Relaxed crystal structures

YCoB5O10 (P21/c), relaxed in r2SCAN+U:
{"group": "P2_1/c", "cell": {"a": 8.539, "b": 7.595, "c": 12.262, "beta": 130.3}, "sites": [["Y", "4e", 0.0564, 0.1846, 0.2405], ["Co", "4e", 0.4697, 0.5958, 0.8701], ["B", "4e", 0.085, 0.6745, 0.6035], ["B", "4e", 0.1511, 0.6006, 0.9919], ["B", "4e", 0.278, 0.0322, 0.0558], ["B", "4e", 0.3392, 0.5742, 0.2547], ["B", "4e", 0.4769, 0.1878, 0.9107], ["O", "4e", 0.0247, 0.7301, 0.9784], ["O", "4e", 0.0964, 0.1098, 0.9195], ["O", "4e", 0.1135, 0.5531, 0.8715], ["O", "4e", 0.1929, 0.7069, 0.2287], ["O", "4e", 0.2302, 0.5277, 0.6474], ["O", "4e", 0.3126, 0.0911, 0.8013], ["O", "4e", 0.3076, 0.5328, 0.1231], ["O", "4e", 0.3281, 0.6255, 0.5097], ["O", "4e", 0.4216, 0.1519, 0.4279], ["O", "4e", 0.4554, 0.1483, 0.1387]]}

ZnCo3Fe8O16 (Cm), relaxed in r2SCAN+U:
{"group": "Cm", "cell": {"a": 10.302, "b": 5.962, "c": 11.845, "beta": 125.07}, "sites": [["Zn", "2a", -0.0033, 0, 0.0002], ["Fe", "2a", -0.0048, 0, 0.4989], ["Fe", "2a", 0.7532, 0, 0.1247], ["Fe", "2a", 0.7558, 0, 0.628], ["Fe", "2a", 0.3734, 0, 0.0595], ["Co", "2a", 0.3753, 0, 0.3134], ["Co", "2a", 0.3756, 0, 0.5632], ["Co", "2a", 0.3747, 0, 0.8118], ["Fe", "4b", 0.6274, 0.253, 0.3148], ["Fe", "4b", 0.625, 0.2497, 0.8118], ["O", "2a", 0.1305, 0, 0.2038], ["O", "2a", 0.1344, 0, 0.9334], ["O", "4b", 0.8629, 0.2677, 0.9343], ["O", "2a", 0.1232, 0, 0.6934], ["O", "2a", 0.1233, 0, 0.4305], ["O", "4b", 0.8643, 0.2553, 0.4329], ["O", "2a", 0.6192, 0, 0.1904], ["O", "2a", 0.6259, 0, 0.93], ["O", "4b", 0.3838, 0.2399, 0.1891], ["O", "2a", 0.6267, 0, 0.6957], ["O", "2a", 0.6247, 0, 0.4299], ["O", "4b", 0.3864, 0.2437, 0.6932]]}

Ba3CoSb2O9 (P63/mmc), relaxed in r2SCAN+U:
{"group": "P6_3/mmc", "cell": {"a": 5.868, "c": 14.514}, "sites": [["Ba", "2b", 0, 0, 0.25], ["Ba", "4f", "1/3", "2/3", 0.0877], ["Co", "2a", 0, 0, 0], ["Sb", "4f", "1/3", "2/3", 0.6518], ["O", "6h", 0.5186, 0.0372, 0.25], ["O", "12k", 0.1696, 0.3392, 0.5844]]}
